Relaxed point defects in K3TiS3 (Cmce)

Each is one defect in a periodic cell, named by the atoms that it adds and removes. Nearby atoms may have rearranged, and its site needn't be the most stable one. Unless it was free, the lattice is the bulk crystal's, which may come from another functional.

One Ti vacancy (K24S24Ti7, charge -2), relaxed in r2SCAN:
55
Lattice="9.16 -3.4451 0 0 -13.7802 0 0 -6.8901 -12.7112" pbc="T T T"
Ti 7.799 -17.206 -12.705
S 0.091 -12.162 -11.767
S 8.866 -22.759 -11.516
K 3.005 -19.025 -11.371
S 6.334 -11.685 -11.308
S 6.518 -18.219 -11.082
S 2.767 -14.831 -11.117
K 5.97 -21.527 -10.993
K 5.927 -14.909 -11.018
K 3.245 -11.355 -11.043
S 3.061 -8.298 -10.902
K 0.203 -9.111 -10.804
K 0.116 -16.422 -10.479
K 9.119 -16.268 -8.733
K 0.014 -6.06 -8.487
K 5.875 -11.393 -8.123
K 5.839 -18.262 -8.01
K 3.216 -14.857 -7.986
K 3.273 -7.953 -7.956
S 2.683 -18.327 -7.912
S 6.343 -15.051 -7.774
S 2.725 -11.652 -7.766
S 6.428 -8.097 -7.826
S 9.139 -12.441 -7.605
S 9.117 -19.14 -7.42
Ti 1.41 -17.212 -6.352
Ti 7.681 -13.79 -6.371
Ti 1.43 -10.357 -6.36
Ti 7.68 -6.885 -6.346
S 9.131 -8.401 -5.283
S 9.118 -15.159 -5.126
S 6.425 -12.484 -4.967
S 2.732 -9.072 -4.952
S 6.351 -5.7 -4.876
S 2.687 -16.106 -4.789
K 3.207 -5.834 -4.782
K 3.291 -12.714 -4.714
K 5.885 -9.316 -4.705
K 5.839 -16.131 -4.556
K 9.126 -18.089 -4.27
K 0.028 -7.831 -3.956
K 0.171 -4.213 -2.23
K 0.238 -11.617 -1.905
K 6.116 -12.708 -1.742
S 3.157 -12.308 -1.744
K 3.377 -9.281 -1.683
S 2.707 -5.96 -1.688
K 5.834 -5.913 -1.709
S 6.593 -9.183 -1.602
S 6.217 -16.03 -1.39
K 2.972 -15.325 -1.277
S 8.865 -4.787 -1.239
S 0.028 -8.538 -0.924
Ti 1.48 -6.922 -0.01
Ti 7.536 -3.462 0

One Ti vacancy (K24S24Ti7, charge -3, atomic moments summing to 0.8 μB), relaxed in r2SCAN:
55
Lattice="9.16 -3.4451 0 0 -13.7802 0 0 -6.8901 -12.7112" pbc="T T T"
Ti 7.807 -17.21 -12.704
Ti 7.533 -10.35 -12.709
S 0.094 -12.161 -11.762
S 8.891 -22.727 -11.503
K 2.978 -19.038 -11.365
S 6.31 -11.725 -11.294
S 6.519 -18.22 -11.082
S 2.766 -14.835 -11.117
K 3.255 -11.356 -11.052
K 5.983 -21.557 -10.996
K 5.93 -14.899 -11.019
S 3.061 -8.307 -10.897
K 0.189 -9.082 -10.836
K 0.114 -16.429 -10.465
K 9.112 -16.272 -8.733
K 0.002 -6.038 -8.487
K 5.887 -11.377 -8.144
K 5.849 -18.288 -8
K 3.207 -14.879 -7.984
K 3.274 -7.94 -7.96
S 2.705 -18.328 -7.93
S 6.344 -15.051 -7.768
S 2.724 -11.659 -7.762
S 6.399 -8.101 -7.831
S 9.143 -12.441 -7.607
S 9.125 -19.12 -7.42
Ti 1.411 -17.211 -6.354
Ti 7.685 -13.787 -6.369
Ti 1.43 -10.358 -6.36
Ti 7.691 -6.884 -6.348
S 9.139 -8.42 -5.287
S 9.119 -15.158 -5.123
S 6.426 -12.471 -4.972
S 2.732 -9.073 -4.952
S 6.321 -5.702 -4.87
S 2.704 -16.094 -4.779
K 3.202 -5.807 -4.785
K 3.286 -12.727 -4.708
K 5.903 -9.28 -4.715
K 5.839 -16.152 -4.538
K 9.108 -18.112 -4.266
K 0.03 -7.823 -3.954
K 0.171 -4.212 -2.242
K 0.222 -11.652 -1.875
K 6.115 -12.721 -1.737
S 3.163 -12.287 -1.748
K 3.382 -9.274 -1.686
S 2.703 -5.972 -1.69
K 5.852 -5.878 -1.708
S 6.592 -9.189 -1.601
S 6.193 -15.99 -1.402
K 2.972 -15.317 -1.283
S 8.889 -4.819 -1.245
S 0.029 -8.546 -0.928
Ti 1.474 -6.927 -0.009

One S vacancy (K24S23Ti8, charge +1, atomic moments summing to 0.8 μB), relaxed in r2SCAN:
55
Lattice="9.16 -3.4451 0 0 -13.7802 0 0 -6.8901 -12.7112" pbc="T T T"
Ti 7.746 -17.219 -12.705
Ti 1.491 -13.752 -12.699
S 0.023 -12.222 -11.694
S 6.491 -18.399 -11.166
S 2.756 -14.91 -11.159
K 3.386 -18.193 -11.056
K 5.931 -14.817 -11.07
K 5.725 -21.647 -11.006
K 3.294 -11.386 -11.025
S 6.562 -11.224 -11.023
S 2.527 -7.791 -11.018
K 0.035 -16.488 -10.572
K 9.13 -12.952 -10.295
K 9.157 -9.481 -8.775
K 0.007 -12.92 -8.647
S 2.746 -18.384 -7.956
K 5.937 -18.246 -7.988
K 3.241 -14.803 -7.988
S 6.419 -14.88 -7.949
S 2.75 -11.433 -7.932
K 5.917 -11.334 -7.879
S 6.413 -8.061 -7.941
K 3.238 -7.884 -7.87
S 0.002 -15.765 -7.47
S 9.156 -12.223 -7.312
Ti 1.463 -17.262 -6.403
Ti 7.705 -13.813 -6.368
Ti 1.451 -10.36 -6.364
Ti 7.707 -6.933 -6.402
S 0 -11.944 -5.408
S 0.008 -5.001 -5.36
S 6.403 -5.794 -4.853
S 2.769 -16.14 -4.839
S 6.413 -12.75 -4.769
S 2.742 -9.286 -4.777
K 5.935 -16.202 -4.703
K 3.231 -12.758 -4.693
K 5.924 -9.309 -4.691
K 3.23 -5.856 -4.69
K 0.01 -14.778 -4.215
K 9.151 -11.27 -4.146
K 9.135 -14.562 -2.468
K 0.027 -4.447 -2.295
K 5.928 -5.958 -1.711
K 3.276 -2.438 -1.698
K 5.889 -12.642 -1.641
K 3.237 -9.246 -1.647
S 6.406 -9.214 -1.511
S 2.824 -5.701 -1.485
S 6.47 -15.911 -1.403
S 2.627 -12.525 -1.428
S 0.051 -8.383 -1.05
S 9.118 -5.009 -1.069
Ti 1.376 -13.79 -0.031
Ti 7.715 -3.434 -0.026

One interstitial K atom (K25S24Ti8, charge +1), relaxed in r2SCAN:
57
Lattice="9.16 -3.4451 0 0 -13.7802 0 0 -6.8901 -12.7112" pbc="T T T"
Ti 1.606 -20.722 -12.645
S 9.132 -15.581 -11.783
S 0.08 -19.227 -11.656
K 3.059 -17.769 -11.373
S 6.484 -11.545 -11.248
K 6.05 -8.359 -11.223
S 6.376 -18.125 -11.083
S 2.665 -14.715 -11.092
K 5.894 -14.746 -11.101
S 2.875 -8.132 -11.095
K 3.26 -11.445 -11.048
K 9.038 -19.742 -10.443
K 0.052 -9.41 -10.384
K 4.598 -19.915 -9.521
K 9.146 -16.278 -8.746
K 0.08 -6.002 -8.58
S 2.747 -18.172 -7.961
K 3.209 -14.743 -7.968
S 6.393 -14.713 -7.98
K 5.929 -11.433 -8.05
S 6.4 -8.105 -7.98
S 2.712 -11.525 -7.845
K 3.198 -8.361 -7.818
K 6.069 -17.753 -7.616
S 9.078 -19.095 -7.394
S 0.042 -8.827 -7.306
Ti 1.404 -17.152 -6.377
Ti 7.646 -6.902 -6.421
Ti 7.678 -13.762 -6.336
Ti 1.379 -10.46 -6.28
S 9.136 -8.412 -5.409
S 9.014 -15.413 -5.335
S 6.326 -5.807 -4.883
S 2.703 -16.092 -4.804
S 6.39 -12.653 -4.782
K 3.175 -5.829 -4.776
K 5.902 -9.36 -4.732
S 2.683 -9.349 -4.738
K 5.864 -16.041 -4.57
K 3.23 -12.788 -4.635
K 9.064 -18.21 -4.062
K 9.145 -11.243 -4.052
K 0.116 -11.28 -2.263
K 9.156 -7.815 -2.331
K 3.259 -9.145 -1.718
K 5.916 -5.877 -1.696
S 6.552 -16.224 -1.57
K 5.988 -12.74 -1.611
S 6.395 -9.202 -1.599
S 2.73 -5.813 -1.609
K 3.293 -2.518 -1.648
S 2.867 -12.639 -1.438
S 9.112 -11.886 -0.956
S 0.221 -1.599 -1.017
Ti 7.683 -10.261 -0.018
Ti 1.399 -6.835 -0.021
Ti 7.864 -3.568 -0.041

One interstitial Ti atom (K24S24Ti9, charge +2, atomic moments summing to 1.6 μB), relaxed in r2SCAN:
57
Lattice="9.16 -3.4451 0 0 -13.7802 0 0 -6.8901 -12.7112" pbc="T T T"
Ti 7.939 -20.693 -12.699
Ti 1.319 -20.609 -12.686
Ti 7.645 -10.058 -12.671
S 9.106 -15.978 -11.669
S 0.045 -18.934 -11.556
S 6.667 -19.143 -11.355
K 5.963 -14.778 -11.26
S 6.241 -11.24 -11.279
S 2.869 -14.992 -11.233
K 3.45 -18.395 -11.118
K 3.084 -11.427 -11.064
S 2.487 -8.014 -11.131
K 5.516 -8.192 -10.627
K 8.92 -12.935 -10.488
K 0.484 -16.397 -9.905
K 0.072 -12.951 -8.626
K 9.061 -9.372 -8.475
S 6.482 -14.901 -8.241
K 5.89 -11.354 -8.053
S 2.672 -18.208 -7.974
K 3.393 -14.811 -7.993
K 5.924 -18.291 -7.899
S 2.777 -11.482 -7.949
K 3.09 -7.872 -7.904
S 6.32 -7.957 -7.635
S 0.027 -8.817 -7.458
S 9.097 -19.08 -7.11
Ti 7.683 -13.841 -6.594
Ti 1.404 -10.424 -6.439
Ti 1.483 -17.193 -6.272
Ti 7.68 -6.874 -6.126
S 9.047 -15.477 -5.62
S 0.059 -4.95 -5.215
S 6.35 -12.745 -5.061
K 3.204 -12.869 -4.902
S 2.876 -16.163 -4.761
S 2.593 -9.428 -4.725
K 5.79 -9.343 -4.706
K 6.024 -16.158 -4.62
K 3.232 -5.857 -4.64
S 6.419 -5.752 -4.57
K 9.053 -11.28 -4.211
K 0.123 -14.735 -4.042
K 0.351 -11.196 -2.854
K 5.618 -12.487 -2.093
K 9.086 -7.809 -2.139
K 3.277 -9.411 -1.652
S 2.643 -12.778 -1.58
K 3.364 -2.293 -1.557
S 6.414 -9.462 -1.462
K 5.845 -5.945 -1.526
S 2.68 -5.819 -1.509
S 6.615 -15.325 -1.324
S 0.121 -8.703 -1.119
S 8.932 -4.818 -1.003
Ti 7.753 -10.671 -0.014
Ti 1.486 -7.068 -0.022

One interstitial Ti atom (K24S24Ti9, charge +4), loosely relaxed in r2SCAN:
57
Lattice="9.16 -3.4451 0 0 -13.7802 0 0 -6.8901 -12.7112" pbc="T T T"
Ti 1.331 -20.568 -12.669
Ti 7.887 -20.648 -12.7
Ti 7.728 -17.535 -12.701
Ti 7.593 -10.007 -12.7
S 9.115 -15.987 -11.668
S 0.015 -18.875 -11.642
S 6.672 -19.133 -11.339
S 2.882 -14.94 -11.255
S 6.229 -11.171 -11.302
K 5.964 -14.735 -11.244
K 3.476 -18.337 -11.148
K 3.089 -11.4 -11.057
S 2.446 -7.956 -11.104
K 5.46 -8.155 -10.622
K 8.905 -12.91 -10.513
K 0.503 -16.366 -9.913
K 0.101 -12.934 -8.615
K 9.077 -9.37 -8.535
S 6.493 -14.903 -8.208
K 5.914 -11.282 -8.059
S 2.683 -18.157 -7.997
K 3.414 -14.777 -8.004
K 5.923 -18.276 -7.941
S 2.822 -11.462 -7.928
K 3.118 -7.791 -7.888
S 6.333 -7.931 -7.652
S 0.055 -8.833 -7.462
S 9.112 -19.076 -7.088
Ti 7.678 -13.819 -6.603
Ti 1.477 -10.397 -6.445
Ti 1.53 -17.173 -6.283
Ti 7.661 -6.862 -6.142
S 9.09 -15.412 -5.635
S 0.071 -4.926 -5.269
S 6.37 -12.719 -5.097
K 3.226 -12.875 -4.896
S 2.883 -16.159 -4.762
K 6.025 -16.179 -4.682
S 2.618 -9.393 -4.741
K 5.798 -9.346 -4.721
K 3.255 -5.86 -4.641
S 6.433 -5.779 -4.569
K 9.071 -11.252 -4.192
K 0.125 -14.695 -4.055
K 0.357 -11.179 -2.838
K 5.604 -12.434 -2.153
K 9.083 -7.756 -2.159
K 3.292 -9.393 -1.66
K 3.385 -2.263 -1.561
S 2.656 -12.749 -1.542
K 5.83 -5.955 -1.515
S 2.663 -5.807 -1.527
S 6.423 -9.46 -1.435
S 6.603 -15.246 -1.334
S 0.102 -8.693 -1.048
S 8.921 -4.727 -1.008
Ti 1.509 -7.041 -0.039

One interstitial Ti atom (K24S24Ti9, charge -2), loosely relaxed in r2SCAN:
57
Lattice="9.16 -3.4451 0 0 -13.7802 0 0 -6.8901 -12.7112" pbc="T T T"
Ti 7.643 -17.213 -12.666
Ti 8.47 -19.764 -12.355
Ti 1.258 -14.041 -12.439
S 0.054 -18.559 -12.116
S 9.085 -15.703 -11.579
K 3.53 -18.064 -11.457
S 6.623 -18.802 -11.204
K 5.963 -14.552 -11.072
K 3.289 -11.54 -11.092
S 6.55 -11.15 -11.06
K 5.714 -21.806 -10.966
S 2.598 -7.552 -10.953
S 2.836 -14.737 -10.796
K 0.079 -9.374 -10.601
K 0.778 -16.651 -9.662
K 9.15 -9.576 -9.207
K 0.159 -13.018 -8.686
K 5.947 -18.402 -8.098
S 6.472 -15.151 -8.014
S 2.831 -11.425 -7.97
K 5.974 -11.223 -7.945
K 3.271 -7.772 -7.876
S 2.669 -18.292 -7.766
S 6.523 -8.036 -7.847
K 3.413 -14.727 -7.738
S 9.112 -12.285 -7.542
S 9.084 -19.035 -7.047
Ti 7.707 -13.896 -6.529
Ti 1.438 -10.343 -6.494
Ti 1.407 -17.195 -6.155
Ti 7.686 -6.919 -6.2
S 0.037 -11.949 -5.501
S 6.338 -12.762 -5.023
S 9.138 -8.341 -5.036
S 2.695 -9.203 -4.908
K 5.904 -16.314 -4.849
K 3.165 -12.718 -4.754
S 2.76 -16.037 -4.684
S 6.259 -5.838 -4.74
K 9.058 -11.283 -4.502
K 5.849 -9.23 -4.473
K 3.126 -5.826 -4.445
K 9.052 -18.117 -3.907
K 0.016 -11.194 -2.553
K 9.12 -7.998 -1.957
K 5.82 -12.757 -1.881
S 6.435 -16.149 -1.786
S 2.728 -12.63 -1.692
K 2.994 -9.183 -1.738
K 5.874 -5.784 -1.555
K 3.237 -2.299 -1.582
S 8.995 -11.622 -1.493
S 6.078 -9.138 -1.321
S 2.715 -5.938 -1.316
S 0.019 -1.599 -0.93
Ti 7.832 -3.254 -0.093
Ti 1.325 -13.604 -0.046

One interstitial Ti atom (K24S24Ti9, charge +1, atomic moments summing to 2.3 μB), relaxed in r2SCAN:
57
Lattice="9.16 -3.4451 0 0 -13.7802 0 0 -6.8901 -12.7112" pbc="T T T"
Ti 7.905 -20.688 -12.703
Ti 1.335 -20.612 -12.705
Ti 7.66 -10.096 -12.685
S 9.12 -15.924 -11.664
S 0.052 -18.954 -11.587
S 6.599 -19.105 -11.399
S 6.255 -11.297 -11.261
S 2.873 -14.987 -11.19
K 5.977 -14.775 -11.242
K 3.412 -18.387 -11.134
K 3.111 -11.432 -11.072
S 2.522 -8.011 -11.129
K 5.556 -8.205 -10.668
K 8.951 -12.911 -10.532
K 0.426 -16.394 -9.973
K 0.069 -12.944 -8.643
K 9.062 -9.39 -8.53
S 6.462 -14.933 -8.183
K 5.898 -11.365 -8.063
S 2.669 -18.235 -7.97
K 3.359 -14.83 -7.991
K 5.928 -18.314 -7.949
S 2.779 -11.491 -7.933
K 3.1 -7.876 -7.927
S 6.325 -7.983 -7.652
S 0.018 -8.835 -7.466
S 9.102 -19.082 -7.141
Ti 7.68 -13.847 -6.567
Ti 1.407 -10.421 -6.432
Ti 1.472 -17.202 -6.279
Ti 7.686 -6.877 -6.15
S 9.06 -15.467 -5.59
S 0.05 -4.96 -5.218
S 6.354 -12.732 -5.048
K 3.205 -12.859 -4.871
S 2.862 -16.155 -4.764
S 2.595 -9.402 -4.736
K 5.804 -9.325 -4.688
K 6.014 -16.163 -4.593
K 3.229 -5.847 -4.628
S 6.414 -5.741 -4.604
K 9.052 -11.277 -4.157
K 0.111 -14.738 -4.037
K 0.289 -11.191 -2.784
K 5.646 -12.477 -2.051
K 9.12 -7.831 -2.123
S 2.652 -12.757 -1.616
K 3.257 -9.397 -1.632
S 6.405 -9.406 -1.481
K 5.886 -5.962 -1.528
S 2.721 -5.814 -1.504
K 3.347 -2.291 -1.545
S 6.553 -15.359 -1.288
S 0.129 -8.669 -1.09
S 8.966 -4.856 -1.015
Ti 7.758 -10.627 -0.008
Ti 1.493 -7.047 0.001

One interstitial Ti atom (K24S24Ti9, charge -1, atomic moments summing to 2.2 μB), loosely relaxed in r2SCAN:
57
Lattice="9.16 -3.4451 0 0 -13.7802 0 0 -6.8901 -12.7112" pbc="T T T"
Ti 7.675 -17.229 -12.665
Ti 1.275 -13.923 -12.541
Ti 8.503 -19.76 -12.339
S 9.129 -22.079 -12.031
S 9.072 -15.652 -11.612
K 3.581 -18.11 -11.382
S 6.684 -18.801 -11.137
K 5.933 -14.584 -11.109
K 3.29 -11.541 -11.075
S 6.521 -11.206 -11.072
K 5.737 -21.815 -10.975
S 2.773 -14.891 -10.949
S 2.605 -7.557 -10.947
K 0.077 -9.38 -10.58
K 0.649 -16.641 -9.65
K 0.028 -6.132 -9.077
K 0.117 -13.013 -8.72
K 5.928 -18.378 -8.05
S 6.459 -15.126 -8.031
S 2.821 -11.462 -7.962
K 5.969 -11.237 -7.945
S 6.535 -8.03 -7.853
K 3.295 -7.776 -7.862
S 2.655 -18.251 -7.808
K 3.384 -14.76 -7.829
S 9.124 -12.315 -7.532
S 9.077 -19.012 -7.023
Ti 7.694 -13.902 -6.535
Ti 1.453 -10.365 -6.487
Ti 1.423 -17.167 -6.174
Ti 7.679 -6.907 -6.201
S 0.026 -11.936 -5.494
S 9.155 -8.338 -5.089
S 6.339 -12.782 -5.029
S 2.691 -9.213 -4.912
K 5.904 -16.291 -4.814
S 2.765 -16.039 -4.69
K 3.165 -12.743 -4.735
S 6.256 -5.846 -4.734
K 9.051 -11.282 -4.508
K 5.846 -9.247 -4.508
K 3.117 -5.807 -4.444
K 9.055 -18.115 -3.911
K 9.152 -14.615 -2.534
K 9.088 -7.966 -2.011
K 5.844 -12.714 -1.887
S 6.436 -16.149 -1.737
K 3.046 -9.143 -1.729
S 2.714 -12.595 -1.649
K 5.879 -5.802 -1.566
K 3.231 -2.358 -1.565
S 9.092 -11.593 -1.502
S 6.108 -9.2 -1.349
S 2.751 -5.782 -1.322
S 0.042 -1.561 -0.927
Ti 7.792 -3.304 -0.075
Ti 1.353 -13.591 -0.02

One interstitial S atom (K24S25Ti8, charge -2), loosely relaxed in r2SCAN:
57
Lattice="9.16 -3.4451 0 0 -13.7802 0 0 -6.8901 -12.7112" pbc="T T T"
Ti 1.446 -20.738 -12.698
Ti 1.481 -13.794 -12.663
S 6.864 -19.775 -12.57
Ti 7.742 -17.515 -12.58
S 0.066 -12.19 -11.774
S 9.087 -22.797 -11.61
K 4.082 -18.517 -11.383
S 2.654 -15.172 -11.226
S 6.389 -11.613 -11.163
S 2.841 -8.003 -11.159
K 5.853 -14.761 -11.139
K 3.205 -11.346 -11.092
K 5.944 -8.338 -11.053
K 0.054 -9.451 -10.462
S 6.792 -17.512 -10.359
K 8.966 -19.875 -10.299
K 9.027 -16.273 -8.718
K 0.122 -5.908 -8.564
K 3.206 -14.913 -8.175
K 5.869 -11.302 -8.061
S 2.701 -11.55 -7.951
K 3.343 -7.807 -8.011
S 6.534 -7.959 -7.868
S 2.802 -18.325 -7.763
S 6.33 -14.777 -7.816
K 5.901 -18.141 -7.669
S 0.054 -8.786 -7.495
S 0.112 -15.604 -7.237
Ti 7.701 -13.671 -6.406
Ti 1.487 -10.317 -6.435
Ti 7.795 -6.825 -6.295
Ti 1.531 -17.168 -6.233
S 9.142 -15.105 -5.215
S 0.053 -4.913 -5.235
S 6.347 -12.384 -5.072
S 2.892 -9.152 -5.011
K 3.134 -12.807 -4.883
S 6.46 -5.751 -4.753
K 5.989 -16.139 -4.723
S 2.832 -16.041 -4.703
K 6.014 -9.167 -4.615
K 3.276 -5.798 -4.528
K 0.062 -7.854 -4.442
K 0.012 -14.519 -3.808
K 5.438 -12.243 -2.247
K 0.002 -4.639 -2.137
K 8.787 -14.41 -1.779
S 6.539 -16.59 -1.718
S 2.446 -12.663 -1.692
K 3.125 -9.233 -1.734
K 6.006 -6.067 -1.612
K 3.355 -2.468 -1.574
S 0.202 -7.982 -1.517
S 6.305 -9.305 -1.358
S 2.949 -5.688 -1.367
S 0.14 -1.792 -0.903
Ti 7.764 -3.701 -0.014

One interstitial S atom (K24S25Ti8, charge -1, atomic moments summing to 0.8 μB), loosely relaxed in r2SCAN:
57
Lattice="9.16 -3.4451 0 0 -13.7802 0 0 -6.8901 -12.7112" pbc="T T T"
Ti 1.436 -20.738 -12.692
S 6.838 -19.742 -12.606
Ti 7.62 -17.524 -12.584
S 0.099 -12.281 -11.777
S 9.087 -22.768 -11.626
K 3.998 -18.54 -11.295
S 2.698 -15.1 -11.268
S 2.844 -7.991 -11.158
K 5.845 -14.705 -11.085
S 6.41 -11.607 -11.146
K 3.26 -11.279 -11.063
K 5.954 -8.325 -11.045
S 6.778 -17.481 -10.393
K 0.075 -9.49 -10.448
K 9.002 -19.862 -10.319
K 9.024 -16.274 -8.663
K 0.111 -5.92 -8.57
K 3.208 -14.9 -8.158
S 2.696 -11.538 -7.952
K 5.885 -11.297 -8.049
K 3.33 -7.811 -7.999
S 6.528 -7.942 -7.88
S 2.8 -18.31 -7.806
S 6.334 -14.787 -7.817
K 5.902 -18.155 -7.666
S 0.052 -8.786 -7.483
S 0.108 -15.611 -7.253
Ti 7.702 -13.673 -6.401
Ti 1.484 -10.312 -6.421
Ti 1.532 -17.175 -6.252
Ti 7.8 -6.835 -6.299
S 9.139 -15.106 -5.204
S 0.064 -4.932 -5.249
S 6.352 -12.379 -5.068
S 2.876 -9.147 -4.975
K 3.109 -12.823 -4.914
K 5.992 -16.153 -4.725
S 2.83 -16.059 -4.715
K 5.997 -9.178 -4.671
S 6.472 -5.771 -4.744
K 3.298 -5.789 -4.576
K 0.059 -7.865 -4.387
K 0.014 -14.539 -3.818
K 5.38 -12.316 -2.285
K 9.149 -8.064 -2.162
K 8.772 -14.439 -1.837
S 6.526 -16.584 -1.697
S 2.423 -12.662 -1.69
K 3.117 -9.349 -1.744
K 6.035 -6.048 -1.622
K 3.361 -2.408 -1.594
S 0.234 -7.997 -1.394
S 2.986 -5.644 -1.386
S 6.277 -9.345 -1.326
S 0.135 -1.801 -0.887
Ti 1.601 -6.837 -0.005
Ti 7.766 -3.695 -0.004

K in place of one Ti atom (K25S24Ti7, charge -1), relaxed in r2SCAN:
56
Lattice="9.16 -3.4451 0 0 -13.7802 0 0 -6.8901 -12.7112" pbc="T T T"
Ti 7.776 -17.204 -12.679
K 1.951 -20.593 -12.534
S 0.09 -12.205 -11.731
S 8.692 -22.662 -11.533
K 3.543 -17.897 -11.42
S 6.274 -11.668 -11.307
S 2.783 -14.874 -11.187
K 5.86 -21.471 -10.993
S 6.593 -18.208 -10.975
K 6.003 -14.831 -10.987
S 3.118 -8.785 -10.871
K 3.214 -11.721 -10.757
K 0.114 -9.281 -10.686
K 0.106 -16.404 -10.396
K 9.032 -16.297 -8.67
K 9.079 -9.467 -8.501
K 5.789 -11.278 -8.087
S 2.637 -18.265 -8.024
K 3.193 -7.932 -8.017
K 5.823 -18.275 -7.919
K 3.178 -14.877 -7.944
S 6.294 -15.027 -7.798
S 6.364 -7.995 -7.831
S 2.657 -11.744 -7.672
S 9.113 -12.41 -7.583
S 9.103 -19.113 -7.337
Ti 1.394 -17.236 -6.36
Ti 7.624 -13.767 -6.388
Ti 1.38 -10.367 -6.35
Ti 7.668 -6.889 -6.315
S 9.118 -8.468 -5.35
S 9.04 -15.141 -5.117
S 6.355 -12.469 -4.989
S 2.718 -9.043 -5.02
K 3.212 -5.835 -4.819
S 6.375 -5.757 -4.776
S 2.671 -16.204 -4.742
K 5.854 -9.315 -4.685
K 5.838 -16.154 -4.64
K 3.236 -12.738 -4.643
K 9.131 -18.082 -4.197
K 9.151 -11.315 -4.059
K 9.153 -7.712 -2.316
K 0.17 -11.465 -1.976
K 3.32 -9.044 -1.926
K 6.085 -12.736 -1.805
S 3.204 -12.004 -1.728
K 5.811 -5.966 -1.668
S 2.66 -5.853 -1.699
S 6.248 -16.097 -1.507
S 6.48 -9.175 -1.489
K 3.186 -2.696 -1.276
S 8.858 -4.86 -1.149
S 9.148 -11.931 -0.983
Ti 1.458 -6.914 -0.046
Ti 7.47 -3.482 -0.003

K in place of one Ti atom (K25S24Ti7, charge -2, atomic moments summing to 0.8 μB), relaxed in r2SCAN:
56
Lattice="9.16 -3.4451 0 0 -13.7802 0 0 -6.8901 -12.7112" pbc="T T T"
Ti 7.775 -17.206 -12.684
Ti 7.452 -10.36 -12.696
K 1.855 -20.627 -12.597
S 0.097 -12.219 -11.728
S 8.748 -22.581 -11.469
K 3.433 -18.02 -11.37
S 2.796 -14.893 -11.19
S 6.304 -11.755 -11.212
K 5.903 -21.492 -11.04
S 6.564 -18.192 -10.985
K 6.005 -14.848 -10.982
K 3.24 -11.663 -10.806
K 0.127 -9.249 -10.756
S 3.133 -8.711 -10.847
K 0.093 -16.379 -10.397
K 9.03 -16.285 -8.681
K 9.064 -9.476 -8.529
K 5.784 -11.266 -8.131
S 2.649 -18.269 -8.006
K 3.18 -14.892 -7.975
K 3.175 -7.878 -8.014
K 5.83 -18.288 -7.921
S 6.291 -15.061 -7.765
S 6.349 -7.984 -7.822
S 2.653 -11.764 -7.671
S 9.112 -12.438 -7.605
S 9.097 -19.106 -7.331
Ti 1.39 -17.233 -6.36
Ti 7.624 -13.768 -6.384
Ti 1.386 -10.369 -6.355
Ti 7.659 -6.886 -6.313
S 9.115 -8.467 -5.351
S 9.05 -15.118 -5.097
S 6.351 -12.45 -5.009
S 2.718 -9.023 -5.03
S 2.677 -16.195 -4.757
K 3.206 -5.815 -4.796
S 6.351 -5.759 -4.788
K 5.847 -9.311 -4.687
K 5.858 -16.171 -4.616
K 3.231 -12.771 -4.637
K 9.109 -18.081 -4.164
K 9.139 -11.324 -4.048
K 0.013 -4.284 -2.305
K 0.154 -11.508 -1.907
K 3.326 -9.068 -1.897
K 6.095 -12.767 -1.806
S 3.218 -12.018 -1.733
S 2.689 -5.855 -1.681
S 6.249 -16.004 -1.562
K 5.866 -5.912 -1.626
S 6.5 -9.19 -1.518
K 3.182 -2.603 -1.296
S 8.86 -4.943 -1.21
S 9.159 -11.928 -0.982
Ti 1.471 -6.92 -0.041

K in place of one S atom (K25S23Ti8, charge +1), relaxed in r2SCAN:
56
Lattice="9.16 -3.4451 0 0 -13.7802 0 0 -6.8901 -12.7112" pbc="T T T"
S 0.086 -19.247 -11.75
S 0.048 -12.409 -11.526
K 3.262 -18.227 -11.35
S 2.951 -14.901 -11.38
S 2.863 -8.075 -11.254
K 6.053 -14.763 -11.083
S 6.533 -11.568 -11.143
K 3.306 -11.448 -11.133
K 5.936 -8.339 -11.15
K 0.367 -16.375 -10.578
K 0.161 -9.496 -10.463
K 6.273 -18.907 -9.327
K 9.127 -9.436 -8.71
K 9.063 -16.215 -8.461
S 2.745 -18.288 -8.171
K 3.147 -14.647 -8.228
K 3.203 -7.916 -8.077
S 2.69 -11.4 -7.955
K 5.881 -11.339 -8.01
S 6.369 -8.025 -7.976
S 6.314 -14.781 -7.846
S 9.067 -19.145 -7.521
S 9.149 -12.208 -7.411
K 5.269 -17.48 -6.638
Ti 1.454 -17.214 -6.561
Ti 7.676 -13.671 -6.353
Ti 1.422 -10.293 -6.379
Ti 7.681 -6.925 -6.42
S 0.062 -4.992 -5.493
S 9.097 -15.231 -5.306
S 2.848 -16.116 -5.065
S 2.761 -9.191 -4.88
K 3.234 -12.67 -4.81
S 6.418 -12.502 -4.807
K 3.161 -5.974 -4.753
S 6.435 -5.923 -4.758
K 5.919 -9.288 -4.691
K 5.931 -15.569 -4.312
K 0.026 -14.723 -4.187
K 0.029 -7.789 -4.031
K 9.026 -7.853 -2.394
K 0.031 -11.356 -2.204
K 3.214 -2.513 -1.77
S 2.799 -12.744 -1.655
K 3.238 -9.317 -1.75
S 2.668 -5.708 -1.685
K 5.949 -12.708 -1.623
K 5.836 -5.906 -1.62
S 6.423 -16.219 -1.456
S 6.356 -9.306 -1.471
S 0.089 -1.633 -1.107
S 0.031 -8.553 -0.984
Ti 1.542 -13.88 -0.082
Ti 7.849 -10.347 -0.071
Ti 1.49 -6.893 -0.099
Ti 7.808 -3.593 -0.017
